Relaxed crystal structures

ScCrCAs (P63mc), relaxed in r2SCAN:
{"group": "P6_3mc", "cell": {"a": 3.238, "c": 12.186}, "sites": [["C", "2a", 0, 0, 0], ["Sc", "2b", "1/3", "2/3", 0.1022], ["As", "2b", "1/3", "2/3", 0.7755], ["Cr", "2b", "1/3", "2/3", 0.4162]]}

HfTa4C4As (P63/mmc), relaxed in r2SCAN:
{"group": "P6_3/mmc", "cell": {"a": 3.234, "c": 27.702}, "sites": [["Hf", "2a", 0, 0, 0], ["C", "4f", "1/3", "2/3", 0.0485], ["Ta", "4f", "1/3", "2/3", 0.5956], ["C", "4e", 0, 0, 0.1405], ["Ta", "4f", "1/3", "2/3", 0.1814], ["As", "2d", "1/3", "2/3", 0.75]]}

TiTa4C4As (P63/mmc), relaxed in r2SCAN:
{"group": "P6_3/mmc", "cell": {"a": 3.184, "c": 27.533}, "sites": [["Ti", "2a", 0, 0, 0], ["C", "4f", "1/3", "2/3", 0.0449], ["Ta", "4f", "1/3", "2/3", 0.5919], ["C", "4e", 0, 0, 0.1378], ["Ta", "4f", "1/3", "2/3", 0.1803], ["As", "2d", "1/3", "2/3", 0.75]]}

TiTa2V2C4As (P63/mmc), relaxed in r2SCAN:
{"group": "P6_3/mmc", "cell": {"a": 3.113, "c": 26.737}, "sites": [["Ti", "2a", 0, 0, 0], ["C", "4f", "1/3", "2/3", 0.0465], ["Ta", "4f", "1/3", "2/3", 0.5958], ["C", "4e", 0, 0, 0.1445], ["V", "4f", "1/3", "2/3", 0.1817], ["As", "2d", "1/3", "2/3", 0.75]]}

TiTa2V2C4As (P63/mmc), relaxed in PBEsol:
{"group": "P6_3/mmc", "cell": {"a": 3.09, "c": 26.596}, "sites": [["Ti", "2a", 0, 0, 0], ["C", "4f", "1/3", "2/3", 0.0463], ["Ta", "4f", "1/3", "2/3", 0.5956], ["C", "4e", 0, 0, 0.1447], ["V", "4f", "1/3", "2/3", 0.1817], ["As", "2d", "1/3", "2/3", 0.75]]}

Ta5B2As (I4/mcm), relaxed in r2SCAN:
{"group": "I4/mcm", "cell": {"a": 6.234, "c": 11.575}, "sites": [["Ta", "4c", 0, 0, 0], ["Ta", "16l", 0.165, 0.665, 0.1386], ["As", "4a", 0, 0, 0.25], ["B", "8h", 0.38, 0.88, 0]]}

V5B2As (I4/mcm), relaxed in r2SCAN:
{"group": "I4/mcm", "cell": {"a": 5.774, "c": 10.757}, "sites": [["V", "4c", 0, 0, 0], ["V", "16l", 0.1677, 0.6677, 0.1362], ["As", "4a", 0, 0, 0.25], ["B", "8h", 0.384, 0.884, 0]]}

V5B2As (I4/mcm), relaxed in PBEsol:
{"group": "I4/mcm", "cell": {"a": 5.743, "c": 10.702}, "sites": [["V", "4c", 0, 0, 0], ["V", "16l", 0.1677, 0.6677, 0.1363], ["As", "4a", 0, 0, 0.25], ["B", "8h", 0.3835, 0.8835, 0]]}

Ta4VB2As (I4/mcm), relaxed in r2SCAN:
{"group": "I4/mcm", "cell": {"a": 6.118, "c": 11.498}, "sites": [["V", "4c", 0, 0, 0], ["Ta", "16l", 0.1675, 0.6675, 0.1359], ["As", "4a", 0, 0, 0.25], ["B", "8h", 0.3778, 0.8778, 0]]}

V33Cr3B16As6 (I4), relaxed in r2SCAN:
{"group": "I4", "cell": {"a": 5.739, "c": 38.255}, "sites": [["V", "8c", 0.1759, 0.6774, 0], ["V", "8c", 0.1703, 0.6704, 0.0763], ["V", "8c", 0.1687, 0.6711, 0.9233], ["V", "8c", 0.6673, 0.1673, 0.1408], ["V", "8c", 0.6673, 0.1676, 0.8588], ["V", "8c", 0.6675, 0.1675, 0.2177], ["V", "8c", 0.6675, 0.1675, 0.7819], ["B", "8c", 0.3854, 0.8849, 0.0388], ["B", "8c", 0.3848, 0.8866, 0.961], ["B", "8c", 0.8838, 0.3839, 0.1793], ["B", "8c", 0.8839, 0.3839, 0.8204], ["Cr", "2a", 0, 0, 0.0385], ["Cr", "2a", 0, 0, 0.9614], ["Cr", "2a", 0, 0, 0.5388], ["V", "2a", 0, 0, 0.4613], ["V", "2a", 0, 0, 0.1792], ["V", "2a", 0, 0, 0.8204], ["V", "2a", 0, 0, 0.6792], ["V", "2a", 0, 0, 0.3205], ["As", "2a", 0, 0, 0.1091], ["As", "2a", 0, 0, 0.8905], ["As", "2a", 0, 0, 0.609], ["As", "2a", 0, 0, 0.391], ["As", "2a", 0, 0, 0.2498], ["As", "2a", 0, 0, 0.7498]]}

V33Cr3B16As6 (C2), relaxed in r2SCAN:
{"group": "I2", "cell": {"a": 5.744, "b": 38.187, "c": 5.747, "beta": 90.11}, "sites": [["Cr", "4c", 0.1754, -0.0001, 0.6739], ["V", "4c", 0.3219, 0.0001, 0.1747], ["V", "4c", 0.1682, 0.0763, 0.6708], ["V", "4c", 0.3288, 0.0761, 0.1691], ["V", "4c", 0.169, 0.9234, 0.6692], ["V", "4c", 0.33, 0.9237, 0.1699], ["V", "4c", 0.6675, 0.1408, 0.1678], ["V", "4c", 0.8324, 0.1408, 0.6674], ["V", "4c", 0.6677, 0.8589, 0.1676], ["V", "4c", 0.8326, 0.8589, 0.6676], ["V", "4c", 0.6677, 0.2177, 0.1677], ["V", "4c", 0.8324, 0.2177, 0.6676], ["V", "4c", 0.6677, 0.782, 0.1676], ["V", "4c", 0.8325, 0.782, 0.6676], ["B", "4c", 0.383, 0.0383, 0.8847], ["B", "4c", 0.1119, 0.0383, 0.3855], ["B", "4c", 0.3851, 0.9615, 0.8846], ["B", "4c", 0.113, 0.9616, 0.3875], ["B", "4c", 0.8839, 0.1793, 0.3839], ["B", "4c", 0.6161, 0.1793, 0.8839], ["B", "4c", 0.8838, 0.8205, 0.384], ["B", "4c", 0.6161, 0.8205, 0.8839], ["Cr", "2a", 0, 0.0385, 0], ["V", "2a", 0, 0.9622, 0], ["V", "2a", 0, 0.5381, 0], ["V", "2a", 0, 0.4618, 0], ["V", "2a", 0, 0.1793, 0], ["V", "2a", 0, 0.8205, 0], ["V", "2a", 0, 0.6792, 0], ["V", "2a", 0, 0.3206, 0], ["As", "2a", 0, 0.109, 0], ["As", "2a", 0, 0.8911, 0], ["As", "2a", 0, 0.6086, 0], ["As", "2a", 0, 0.391, 0], ["As", "2a", 0, 0.2499, 0], ["As", "2a", 0, 0.7499, 0]]}
